Relaxed structures from a DFT study of Al-Ir divacancy in Al3Ir (P63/mmc)

They can include metastable forms and reference structures, such as a clean host or a free molecule. Learned potentials proposed many of the starting structures, and made any amorphous part.

A periodic cell (Al107Ir35), relaxed in r2SCAN:
142
Lattice="6.4076 -11.0984 0 -12.8153 0 0 0 0 -15.4911" pbc="T T T"
Al -4.296 -9.901 -14.872
Al -0.045 -9.933 -14.894
Al 4.226 -9.839 -14.895
Al -6.419 -6.177 -14.852
Al 2.172 -6.093 -14.894
Al -8.552 -2.462 -14.884
Al -4.268 -2.451 -14.852
Al 0.018 -2.428 -14.872
Al -0.062 -7.363 -13.75
Al -4.22 -7.399 -13.678
Al -2.11 -3.745 -13.678
Ir 2.11 -8.618 -13.563
Ir -8.529 -4.923 -13.569
Ir -4.27 -4.934 -13.596
Al -6.39 -3.71 -13.598
Ir -6.409 -1.251 -13.569
Ir -10.69 -1.227 -13.582
Al 2.126 -11.093 -13.542
Al 6.392 -11.09 -13.54
Ir -2.138 -8.721 -13.517
Ir -6.399 -8.622 -13.544
Al 4.262 -7.393 -13.542
Ir 0.076 -4.887 -13.516
Al -10.648 -3.678 -13.539
Ir -2.141 -1.246 -13.544
Al -8.547 -0.038 -13.539
Al -2.113 -6.179 -12.428
Al -0.011 -9.812 -12.263
Al 2.085 -6.183 -12.263
Al 4.275 -9.868 -12.246
Al -4.258 -9.843 -12.249
Al -6.367 -6.177 -12.24
Al -8.509 -2.487 -12.24
Al -4.242 -2.496 -12.24
Al -0.013 -2.49 -12.249
Al -6.394 -8.645 -10.986
Al -2.137 -8.599 -11.007
Al 2.141 -8.635 -11.005
Al -8.542 -4.96 -11.012
Al -4.212 -4.967 -11.026
Al -0.029 -4.949 -11.007
Al -10.683 -1.232 -11.012
Al -6.383 -1.221 -11.012
Al -2.118 -1.239 -10.986
Ir -4.266 -9.873 -9.7
Ir 0.025 -9.87 -9.704
Ir 4.28 -9.871 -9.676
Al -8.532 -7.411 -9.684
Al -4.257 -7.405 -9.677
Al 0.01 -7.405 -9.711
Ir -6.396 -6.184 -9.677
Ir -2.122 -6.174 -9.717
Ir 2.152 -6.185 -9.704
Al -6.38 -3.715 -9.687
Al -2.124 -3.71 -9.676
Al 2.143 -3.715 -9.693
Ir -8.527 -2.476 -9.695
Ir -4.251 -2.468 -9.677
Ir 0.009 -2.467 -9.7
Al -12.807 -0.005 -9.655
Al -8.527 0.001 -9.693
Al -4.255 -0.004 -9.684
Al -2.11 -8.609 -8.392
Al 2.136 -8.633 -8.359
Al -8.513 -4.966 -8.374
Al -4.23 -4.957 -8.366
Al -0.007 -4.967 -8.392
Al -10.65 -1.251 -8.361
Al -6.363 -1.244 -8.374
Al -6.401 -8.606 -8.341
Al -2.156 -1.252 -8.341
Al 0.013 -9.866 -7.129
Al 4.258 -9.858 -7.096
Al -4.248 -9.849 -7.138
Al 2.143 -6.177 -7.129
Al -8.449 -2.521 -7.126
Al -0.002 -2.496 -7.138
Al -2.114 -6.179 -6.963
Al -6.37 -6.136 -7.027
Al -4.279 -2.514 -7.027
Ir -2.108 -8.755 -5.905
Ir -4.224 -4.961 -5.867
Ir 0.12 -4.896 -5.905
Al -10.634 -3.661 -5.85
Al -8.555 -0.059 -5.85
Al 6.398 -11.093 -5.834
Ir -6.372 -8.644 -5.801
Ir 2.139 -8.634 -5.804
Ir -8.563 -4.929 -5.848
Ir -2.108 -1.259 -5.801
Ir -10.702 -1.221 -5.812
Ir -6.421 -1.219 -5.848
Al -8.498 -7.379 -5.737
Al -4.182 -7.421 -5.689
Al -0.059 -7.365 -5.694
Al -2.072 -3.767 -5.689
Al -4.266 -0.05 -5.737
Al -6.387 -3.712 -5.563
Al -4.288 -9.896 -4.503
Al -0.058 -9.869 -4.515
Al 4.254 -9.855 -4.455
Al 2.11 -6.114 -4.515
Al -8.514 -2.484 -4.479
Al 0.018 -2.437 -4.503
Al -6.1 -6.026 -4.32
Al -4.239 -2.804 -4.32
Al -2.808 -5.778 -3.764
Al -2.214 -8.506 -3.38
Al -0.149 -4.929 -3.38
Al 2.017 -8.564 -3.253
Al -8.522 -4.996 -3.306
Al -10.673 -1.237 -3.261
Al -6.342 -1.221 -3.306
Al -6.404 -8.559 -3.243
Al -2.198 -1.274 -3.243
Al -6.326 -3.747 -2.448
Al -2.123 -11.084 -1.996
Al 6.382 -11.084 -1.956
Ir -0.059 -9.757 -1.951
Al -4.183 -7.245 -1.961
Ir 2.013 -6.17 -1.951
Al -2.225 -3.854 -1.961
Al 2.129 -3.719 -1.996
Al 2.087 -11 -1.898
Ir -4.275 -9.862 -1.939
Ir 4.25 -9.853 -1.925
Al 4.161 -7.407 -1.898
Al -0.315 -7.218 -1.907
Ir -6.536 -6.225 -1.864
Ir -8.556 -2.459 -1.947
Ir -0.005 -2.466 -1.939
Ir -4.285 -2.326 -1.864
Al -4.516 -4.792 -0.801
Al -8.44 -4.853 -0.669
Al -6.425 -1.362 -0.669
Al -10.673 -1.237 -0.656
Al -2.204 -8.676 -0.6
Al -6.404 -8.605 -0.634
Al 1.987 -8.547 -0.628
Al 0.004 -4.853 -0.6
Al -2.158 -1.25 -0.634
Al -2.317 -6.061 -0.024

A periodic cell (Al107Ir35), relaxed in r2SCAN:
142
Lattice="6.4076 -11.0984 0 -12.8153 0 0 0 0 -15.4911" pbc="T T T"
Al -2.197 -6.18 -15.415
Al -4.304 -9.888 -14.873
Al -0.015 -9.906 -14.851
Al 4.271 -9.845 -14.903
Al -6.461 -6.151 -14.873
Al 2.161 -6.179 -14.878
Al -8.485 -2.412 -14.883
Al -4.332 -2.428 -14.851
Al -0.016 -2.407 -14.878
Al -4.248 -7.365 -13.671
Al -0.053 -7.361 -13.673
Al -2.147 -3.734 -13.673
Al -2.148 -11.095 -13.551
Al 2.127 -11.083 -13.566
Ir -6.403 -8.609 -13.575
Ir -8.549 -4.93 -13.558
Al -10.666 -3.671 -13.595
Al -6.429 -3.68 -13.551
Ir -10.698 -1.209 -13.558
Ir -6.419 -1.22 -13.584
Al 6.388 -11.08 -13.526
Ir -2.155 -8.661 -13.515
Ir 2.112 -8.608 -13.548
Al 4.26 -7.394 -13.526
Ir -4.324 -4.904 -13.515
Ir 0.043 -4.887 -13.505
Ir -2.145 -1.235 -13.548
Al -2.148 -6.153 -12.391
Al 4.241 -9.863 -12.251
Al -4.267 -9.819 -12.248
Al -0.017 -9.817 -12.234
Al -6.383 -6.154 -12.248
Al 2.093 -6.141 -12.246
Al -8.57 -2.461 -12.245
Al -4.256 -2.474 -12.234
Al -0.018 -2.485 -12.246
Al -6.427 -8.623 -11.007
Al -2.147 -8.582 -10.996
Al 2.124 -8.607 -10.991
Al -8.546 -4.939 -10.999
Al -4.251 -4.936 -10.996
Al -0.05 -4.941 -10.993
Al -10.704 -1.201 -10.999
Al -6.414 -1.216 -11.019
Al -2.137 -1.225 -10.991
Al -2.144 -11.078 -9.668
Al 2.126 -11.084 -9.688
Al 6.391 -11.089 -9.662
Ir -4.293 -9.853 -9.698
Ir 4.261 -9.851 -9.682
Ir -0.005 -9.841 -9.674
Al -4.281 -7.384 -9.684
Al -0.012 -7.382 -9.678
Al 4.254 -7.387 -9.662
Ir -6.425 -6.16 -9.698
Ir 2.124 -6.155 -9.683
Ir -2.143 -6.15 -9.708
Al -6.412 -3.685 -9.667
Al -2.145 -3.688 -9.678
Al 2.115 -3.691 -9.707
Ir -8.562 -2.456 -9.696
Ir -4.271 -2.452 -9.674
Ir -0.014 -2.451 -9.683
Al -6.419 -8.618 -8.363
Al -2.128 -8.59 -8.377
Al -8.578 -4.908 -8.354
Al -4.249 -4.917 -8.377
Al -0.033 -4.931 -8.369
Al -10.692 -1.244 -8.354
Al -6.378 -1.196 -8.385
Al 2.095 -8.639 -8.347
Al -2.18 -1.234 -8.347
Al -4.26 -9.855 -7.136
Al 4.258 -9.853 -7.096
Al 2.074 -6.166 -7.117
Al -6.41 -6.129 -7.136
Al -0.049 -2.489 -7.117
Al -8.519 -2.432 -7.09
Al -0.03 -9.819 -6.997
Al -2.135 -6.145 -7.002
Al -4.264 -2.485 -6.997
Ir -2.224 -8.602 -5.891
Ir -4.307 -4.993 -5.891
Ir 0.057 -4.879 -5.859
Ir -6.459 -1.242 -5.919
Al 2.158 -11.065 -5.771
Al 6.389 -11.083 -5.814
Ir -6.434 -8.627 -5.815
Ir 2.116 -8.567 -5.815
Al -4.307 -7.399 -5.784
Al 4.258 -7.392 -5.814
Ir -8.529 -4.937 -5.807
Al -10.627 -3.648 -5.793
Ir -2.107 -1.252 -5.815
Ir -10.694 -1.188 -5.807
Al -2.134 -11.047 -5.746
Al -6.379 -3.693 -5.745
Al -0.076 -7.401 -5.616
Al -2.193 -3.733 -5.616
Al -4.294 -9.862 -4.502
Al -6.434 -6.157 -4.502
Al 2.146 -6.128 -4.511
Al 0.02 -2.445 -4.511
Al 4.196 -9.889 -4.427
Al -8.339 -2.328 -4.389
Al 0.176 -10.426 -4.223
Al -4.689 -2.002 -4.222
Al -2.253 -6.212 -4.081
Al -2.045 -8.78 -3.362
Al -4.373 -4.748 -3.362
Al 1.977 -8.548 -3.261
Al -8.559 -4.884 -3.261
Al 0 -4.912 -3.322
Al -2.161 -1.382 -3.261
Al -10.663 -1.24 -3.261
Al -6.391 -8.602 -3.245
Al -4.325 -0.01 -2.272
Al -6.446 -3.584 -2.068
Al -8.48 -0.06 -2.067
Al -4.004 -7.224 -2.009
Al 2.087 -3.707 -1.951
Ir -4.257 -9.869 -1.945
Ir 4.276 -9.842 -1.92
Ir -0.051 -9.734 -1.851
Al 4.234 -7.384 -1.94
Al -0.313 -7.21 -1.913
Ir 2.073 -6.15 -1.94
Ir -6.422 -6.12 -1.945
Al -2.147 -4.034 -1.913
Ir -8.649 -2.506 -1.888
Ir -4.201 -2.545 -1.851
Ir -0.036 -2.498 -1.94
Al -0.024 -0.009 -1.94
Al -6.357 -1.184 -0.857
Al 2.065 -8.66 -0.655
Al -6.354 -8.58 -0.663
Al -2.213 -1.249 -0.655
Al -2.172 -8.754 -0.605
Al -8.545 -4.883 -0.636
Al -4.414 -4.872 -0.606
Al 0.049 -4.884 -0.562
Al -10.655 -1.228 -0.635

A periodic cell (Al107Ir35), relaxed in r2SCAN:
142
Lattice="6.4076 -11.0984 0 -12.8153 0 0 0 0 -15.4911" pbc="T T T"
Al -2.162 -6.042 -15.273
Al -7.031 -6.047 -15.134
Al 2.707 -6.044 -15.136
Al -8.571 -2.714 -14.966
Al 4.245 -9.789 -14.929
Al -4.301 -2.452 -14.854
Al -0.025 -2.453 -14.854
Al -4.288 -9.897 -14.844
Al -0.038 -9.897 -14.845
Al -4.28 -7.336 -13.74
Al -0.046 -7.336 -13.741
Al 4.244 -7.439 -13.58
Al -6.408 -3.733 -13.612
Al -2.163 -3.671 -13.569
Al 2.082 -3.733 -13.613
Al -8.57 -0.076 -13.561
Al 2.114 -11.094 -13.543
Al 6.376 -11.093 -13.543
Ir -6.386 -8.65 -13.542
Ir -2.163 -8.713 -13.496
Ir 2.06 -8.651 -13.542
Ir -4.246 -4.875 -13.465
Ir -0.081 -4.875 -13.465
Ir -10.735 -1.248 -13.55
Ir -6.406 -1.249 -13.55
Ir -2.163 -1.215 -13.541
Ir -8.57 -4.887 -13.437
Al -6.396 -6.166 -12.359
Al -2.163 -6.181 -12.354
Al 2.069 -6.166 -12.36
Al 4.245 -9.865 -12.26
Al -8.571 -2.51 -12.266
Al -4.287 -9.815 -12.239
Al -0.039 -9.815 -12.239
Al -4.316 -2.485 -12.22
Al -0.01 -2.485 -12.22
Al -6.439 -8.596 -11.009
Al -2.163 -8.609 -10.986
Al 2.113 -8.596 -11.009
Al -8.571 -4.982 -10.971
Al -4.282 -4.964 -10.979
Al -0.043 -4.963 -10.979
Al -10.684 -1.22 -11.003
Al -6.457 -1.22 -11.003
Al -2.163 -1.236 -10.993
Al 2.108 -11.093 -9.695
Al 6.382 -11.093 -9.695
Ir -4.301 -9.864 -9.672
Ir -0.025 -9.864 -9.672
Ir 4.245 -9.867 -9.674
Al -4.296 -7.401 -9.678
Al -0.03 -7.401 -9.679
Al 4.245 -7.401 -9.667
Ir -6.429 -6.177 -9.681
Ir 2.103 -6.177 -9.682
Al -6.431 -3.707 -9.69
Al -2.163 -3.703 -9.67
Al 2.106 -3.707 -9.689
Ir -8.57 -2.459 -9.66
Ir -4.295 -2.458 -9.658
Ir -0.031 -2.458 -9.658
Al -2.163 -11.089 -9.647
Ir -2.163 -6.171 -9.647
Al -6.424 -8.639 -8.366
Al -2.163 -8.588 -8.363
Al 2.098 -8.639 -8.366
Al -4.268 -4.953 -8.36
Al -0.057 -4.953 -8.36
Al -10.729 -1.232 -8.357
Al -6.412 -1.232 -8.357
Al -8.57 -4.938 -8.337
Al -2.163 -1.224 -8.349
Al -4.273 -9.845 -7.11
Al -0.053 -9.845 -7.11
Al 4.245 -9.843 -7.105
Al -6.402 -6.179 -7.122
Al 2.077 -6.179 -7.122
Al -4.278 -2.497 -7.108
Al -0.047 -2.498 -7.108
Al -8.57 -2.449 -7.112
Al -2.163 -6.165 -6.964
Ir -2.163 -8.696 -5.851
Al 2.117 -11.095 -5.83
Al 6.373 -11.094 -5.83
Ir -6.42 -8.627 -5.808
Ir 2.094 -8.627 -5.808
Al 4.245 -7.402 -5.789
Ir -8.57 -4.933 -5.772
Ir -4.331 -4.906 -5.841
Ir 0.006 -4.905 -5.841
Al -6.444 -3.694 -5.805
Al 2.119 -3.694 -5.805
Ir -2.163 -1.253 -5.781
Ir -10.719 -1.233 -5.798
Ir -6.422 -1.233 -5.798
Al -8.57 -0.029 -5.759
Al -4.257 -7.376 -5.683
Al -0.069 -7.376 -5.683
Al -2.163 -3.741 -5.684
Al -4.34 -9.884 -4.478
Al 0.015 -9.884 -4.478
Al 4.245 -9.88 -4.453
Al -6.479 -6.136 -4.505
Al 2.154 -6.136 -4.506
Al -8.57 -2.548 -4.473
Al -4.321 -2.43 -4.483
Al -0.005 -2.43 -4.483
Al -2.163 -6.11 -3.94
Al -2.163 -8.703 -3.303
Al -4.404 -4.843 -3.259
Al 0.079 -4.843 -3.259
Al -6.442 -8.56 -3.21
Al 2.116 -8.56 -3.21
Al -10.679 -1.261 -3.229
Al -6.461 -1.26 -3.23
Al -2.163 -1.31 -3.202
Al -8.57 -5.006 -3.009
Al -3.996 -7.225 -1.952
Al -0.329 -7.225 -1.952
Ir -6.313 -6.191 -2.014
Ir 1.988 -6.191 -2.015
Ir -8.57 -2.358 -1.977
Al -2.163 -11.056 -1.913
Al 2.095 -11.077 -1.926
Al 6.395 -11.077 -1.927
Ir 4.245 -9.884 -1.945
Ir -4.271 -9.822 -1.925
Ir -0.054 -9.822 -1.925
Al -2.163 -4.023 -1.854
Ir -4.328 -2.481 -1.92
Ir 0.002 -2.481 -1.92
Al -10.604 -3.728 -1.797
Al -6.536 -3.728 -1.8
Al 4.245 -7.352 -1.593
Al -6.299 -8.542 -0.605
Al 1.973 -8.54 -0.604
Al -2.163 -1.264 -0.62
Al -10.675 -1.248 -0.604
Al -6.466 -1.248 -0.604
Al -2.163 -8.644 -0.542
Al -4.491 -4.941 -0.503
Al 0.167 -4.942 -0.502

A periodic cell (Al107Ir35), relaxed in r2SCAN:
142
Lattice="6.4076 -11.0984 0 -12.8153 0 0 0 0 -15.4911" pbc="T T T"
Al -2.149 -6.302 -15.431
Al 4.259 -9.861 -14.907
Al -6.443 -6.125 -14.864
Al 2.146 -6.125 -14.864
Al -8.556 -2.452 -14.881
Al -4.356 -2.429 -14.881
Al 0.059 -2.428 -14.881
Al -4.293 -9.822 -14.831
Al -0.004 -9.821 -14.831
Al -2.148 -3.737 -13.7
Al -2.148 -11.058 -13.58
Al 4.259 -7.383 -13.551
Al -4.252 -7.334 -13.643
Al -0.045 -7.334 -13.642
Ir -8.556 -4.914 -13.581
Ir -10.678 -1.198 -13.564
Ir -6.434 -1.198 -13.564
Ir -2.148 -1.235 -13.558
Al -6.419 -11.072 -13.526
Al 2.123 -11.072 -13.527
Ir -6.404 -8.594 -13.547
Ir -2.148 -8.618 -13.521
Ir 2.107 -8.594 -13.547
Ir -4.347 -4.87 -13.516
Ir 0.051 -4.87 -13.516
Al -10.666 -3.657 -13.535
Al -6.446 -3.657 -13.534
Al -2.148 -6.15 -12.393
Al -4.235 -9.789 -12.231
Al -0.061 -9.789 -12.231
Al 4.259 -9.82 -12.243
Al -6.401 -6.142 -12.235
Al 2.104 -6.142 -12.235
Al -4.263 -2.477 -12.241
Al -0.034 -2.477 -12.241
Al -8.556 -2.41 -12.229
Al -6.394 -8.603 -10.993
Al 2.097 -8.603 -10.993
Al -4.247 -4.952 -11.001
Al -0.05 -4.952 -11.001
Al -8.556 -4.91 -10.995
Al -10.704 -1.178 -11.004
Al -6.408 -1.178 -11.004
Al -2.148 -1.201 -11.004
Al -2.148 -8.559 -10.868
Al 2.137 -11.075 -9.675
Al 6.381 -11.075 -9.675
Ir -4.327 -9.857 -9.711
Ir 0.03 -9.857 -9.711
Ir 4.259 -9.835 -9.662
Al -8.556 -7.365 -9.692
Ir -6.404 -6.152 -9.678
Ir 2.107 -6.152 -9.678
Ir -2.149 -6.095 -9.741
Al -10.69 -3.676 -9.701
Al -6.422 -3.676 -9.701
Al -2.148 -3.663 -9.697
Ir -8.556 -2.414 -9.677
Ir -4.28 -2.436 -9.669
Ir -0.016 -2.436 -9.669
Al -2.148 -11.018 -9.62
Al -4.245 -7.393 -9.598
Al -0.052 -7.393 -9.598
Al -6.442 -8.607 -8.362
Al 2.146 -8.608 -8.362
Al -4.285 -4.895 -8.389
Al -0.012 -4.895 -8.389
Al -10.705 -1.213 -8.37
Al -6.407 -1.213 -8.37
Al -2.148 -1.218 -8.357
Al -8.556 -4.911 -8.326
Al -2.149 -8.589 -7.877
Al -4.359 -9.865 -7.135
Al 0.062 -9.864 -7.135
Al 4.259 -9.853 -7.096
Al -6.329 -6.184 -7.106
Al 2.032 -6.184 -7.106
Al -2.148 -6.035 -7.114
Al -4.281 -2.465 -7.119
Al -0.016 -2.465 -7.119
Al -8.556 -2.349 -7.103
Ir -4.292 -4.927 -5.854
Ir -0.004 -4.927 -5.854
Al 2.127 -11.078 -5.778
Al 6.391 -11.078 -5.778
Ir -6.368 -8.61 -5.791
Ir 2.071 -8.61 -5.791
Al 4.259 -7.385 -5.819
Ir -8.556 -4.925 -5.811
Al -10.674 -3.681 -5.794
Al -6.438 -3.681 -5.793
Ir -10.675 -1.179 -5.802
Ir -6.438 -1.179 -5.802
Ir -2.148 -1.234 -5.796
Al -2.148 -10.616 -5.739
Al -3.827 -7.577 -5.658
Al -0.47 -7.577 -5.658
Al -2.149 -3.714 -5.719
Al 4.259 -9.847 -4.454
Al -6.37 -6.206 -4.529
Al 2.073 -6.206 -4.529
Al -4.289 -2.438 -4.512
Al -0.008 -2.438 -4.512
Al -8.556 -2.312 -4.519
Al -4.316 -9.871 -4.38
Al 0.019 -9.871 -4.38
Al -2.149 -6.056 -4.018
Ir -2.148 -8.591 -3.764
Al -8.556 -4.885 -3.305
Al -4.4 -4.846 -3.294
Al 0.103 -4.846 -3.294
Al -6.394 -8.598 -3.212
Al 2.097 -8.598 -3.212
Al -2.148 -1.303 -3.223
Al -10.756 -1.25 -3.24
Al -6.357 -1.25 -3.24
Al -2.148 -10.943 -2.335
Al -3.944 -7.311 -2.069
Al -0.353 -7.311 -2.069
Al -2.149 -4.049 -1.971
Ir -4.254 -2.497 -1.95
Ir -8.556 -2.381 -1.965
Ir 4.259 -9.833 -1.938
Al -8.556 -7.373 -1.945
Ir -6.384 -6.138 -1.946
Ir 2.087 -6.138 -1.946
Al -10.672 -3.656 -1.898
Al -6.441 -3.656 -1.897
Ir -0.043 -2.497 -1.95
Al -4.245 -0.007 -1.902
Al -0.052 -0.007 -1.901
Ir -4.357 -9.867 -1.846
Ir 0.06 -9.867 -1.846
Al -2.149 -8.817 -0.714
Al -8.556 -4.915 -0.656
Al -6.346 -8.561 -0.628
Al 2.049 -8.561 -0.628
Al -4.324 -4.929 -0.588
Al 0.027 -4.929 -0.588
Al -2.149 -1.346 -0.623
Al -10.588 -1.121 -0.634
Al -6.524 -1.121 -0.634

A periodic cell (Al107Ir35), relaxed in r2SCAN:
142
Lattice="6.4076 -11.0984 0 -12.8153 0 0 0 0 -15.4911" pbc="T T T"
Al 0.256 -9.898 -14.977
Al 4.064 -9.767 -15
Al 2.275 -6.4 -14.977
Al -4.243 -9.898 -14.865
Al -6.352 -6.225 -14.851
Al -8.507 -2.508 -14.874
Al -4.211 -2.514 -14.851
Al 0.025 -2.505 -14.865
Al -2.144 -6.181 -14.828
Al 0.045 -7.445 -13.915
Ir -4.233 -4.975 -13.593
Al 2.179 -3.775 -13.594
Al -6.358 -3.748 -13.594
Ir -10.645 -1.273 -13.567
Al -8.474 -0.03 -13.594
Al 0.003 -0.022 -13.613
Ir -6.344 -8.664 -13.526
Ir -2.144 -8.679 -13.508
Al -8.496 -7.441 -13.537
Al -4.236 -7.429 -13.536
Ir -8.482 -4.96 -13.54
Ir 0.019 -4.931 -13.508
Al -2.11 -3.745 -13.536
Ir -6.37 -1.303 -13.54
Ir -2.095 -1.302 -13.526
Al -4.23 -0.05 -13.536
Ir 2.198 -8.688 -13.448
Al 4.321 -9.914 -12.283
Al 0.04 -9.819 -12.296
Al 2.098 -6.253 -12.296
Al -4.239 -9.921 -12.247
Al -1.994 -6.268 -12.235
Al -6.381 -6.193 -12.225
Al -8.49 -2.518 -12.246
Al -4.253 -2.505 -12.224
Al 0.047 -2.497 -12.246
Al -6.373 -8.681 -10.989
Al -2.109 -8.705 -10.985
Al 2.197 -8.688 -10.977
Al -8.552 -4.994 -11.005
Al -4.193 -4.998 -11.024
Al 0.059 -4.949 -10.986
Al -10.632 -1.28 -11.004
Al -2.094 -1.269 -10.989
Al -6.377 -1.226 -11.005
Ir -4.229 -9.911 -9.685
Ir 0.037 -9.906 -9.681
Ir 4.311 -9.908 -9.674
Al -8.507 -7.442 -9.671
Al -4.229 -7.442 -9.664
Al 0.045 -7.445 -9.72
Ir -6.367 -6.215 -9.665
Ir -2.089 -6.213 -9.685
Ir 2.172 -6.207 -9.681
Al -10.635 -3.744 -9.658
Al -6.365 -3.744 -9.715
Al -2.095 -3.745 -9.663
Ir -8.506 -2.508 -9.681
Ir -4.226 -2.507 -9.665
Ir 0.044 -2.511 -9.685
Al -12.777 -0.043 -9.667
Al -8.501 -0.046 -9.657
Al -4.234 -0.04 -9.671
Al -6.373 -8.652 -8.354
Al -2.073 -8.661 -8.361
Al -8.47 -4.981 -8.366
Al -4.253 -4.964 -8.379
Al 0.04 -5.002 -8.361
Al -10.637 -1.279 -8.36
Al -6.346 -1.304 -8.366
Al -2.119 -1.283 -8.355
Al 2.16 -8.667 -8.335
Al -4.225 -9.898 -7.12
Al 0.041 -9.931 -7.113
Al 4.3 -9.902 -7.11
Al -2.106 -6.201 -7.094
Al 2.196 -6.199 -7.113
Al -8.477 -2.525 -7.103
Al 0.032 -2.522 -7.119
Al -6.364 -6.19 -7.024
Al -4.245 -2.523 -7.023
Ir -4.184 -5.005 -5.899
Ir -6.36 -8.705 -5.831
Ir -2.088 -8.702 -5.835
Ir 2.18 -8.678 -5.772
Al 0.018 -7.43 -5.754
Ir -8.545 -4.961 -5.84
Ir 0.067 -4.971 -5.835
Al -10.644 -3.722 -5.779
Ir -10.661 -1.264 -5.816
Ir -2.065 -1.266 -5.831
Ir -6.402 -1.248 -5.84
Al -8.524 -0.05 -5.779
Al -12.784 -0.038 -5.821
Al -4.23 -7.462 -5.739
Al -8.458 -7.416 -5.731
Al -6.362 -3.746 -5.657
Al -2.079 -3.734 -5.73
Al -4.231 -0.096 -5.73
Al -4.278 -9.895 -4.473
Al 0.073 -9.894 -4.504
Al 4.251 -9.873 -4.494
Al 2.18 -6.245 -4.504
Al -8.445 -2.544 -4.455
Al 0.005 -2.475 -4.472
Al -2.286 -6.098 -4.414
Al -6.008 -5.989 -4.275
Al -4.244 -2.934 -4.272
Al -2.065 -8.714 -3.276
Al -6.489 -8.601 -3.269
Al -8.486 -5.082 -3.277
Al 0.09 -4.982 -3.276
Al -10.621 -1.287 -3.267
Al -6.267 -1.239 -3.277
Al -2.223 -1.207 -3.27
Al 2.109 -8.636 -3.05
Al -6.281 -3.793 -2.313
Al -2.151 -3.719 -2.163
Al -4.279 -7.408 -2.149
Ir -0.059 -9.948 -1.997
Ir 4.379 -9.947 -1.995
Ir 2.162 -6.104 -1.997
Al -12.757 -0.054 -1.985
Ir -4.219 -9.924 -1.929
Al -1.968 -6.282 -1.871
Al -10.604 -3.704 -1.946
Ir -8.48 -2.523 -1.93
Ir 0.061 -2.514 -1.928
Al -8.52 -0.093 -1.946
Ir -6.477 -6.288 -1.848
Ir -4.22 -2.375 -1.847
Al 2.159 -10.988 -1.727
Al 4.172 -7.505 -1.728
Al 0.364 -7.628 -1.214
Al -4.312 -4.928 -0.817
Al -6.377 -8.694 -0.624
Al -2.075 -8.746 -0.573
Al 0.111 -4.957 -0.573
Al -8.432 -4.931 -0.642
Al -6.372 -1.361 -0.642
Al -10.648 -1.272 -0.623
Al -2.085 -1.262 -0.626
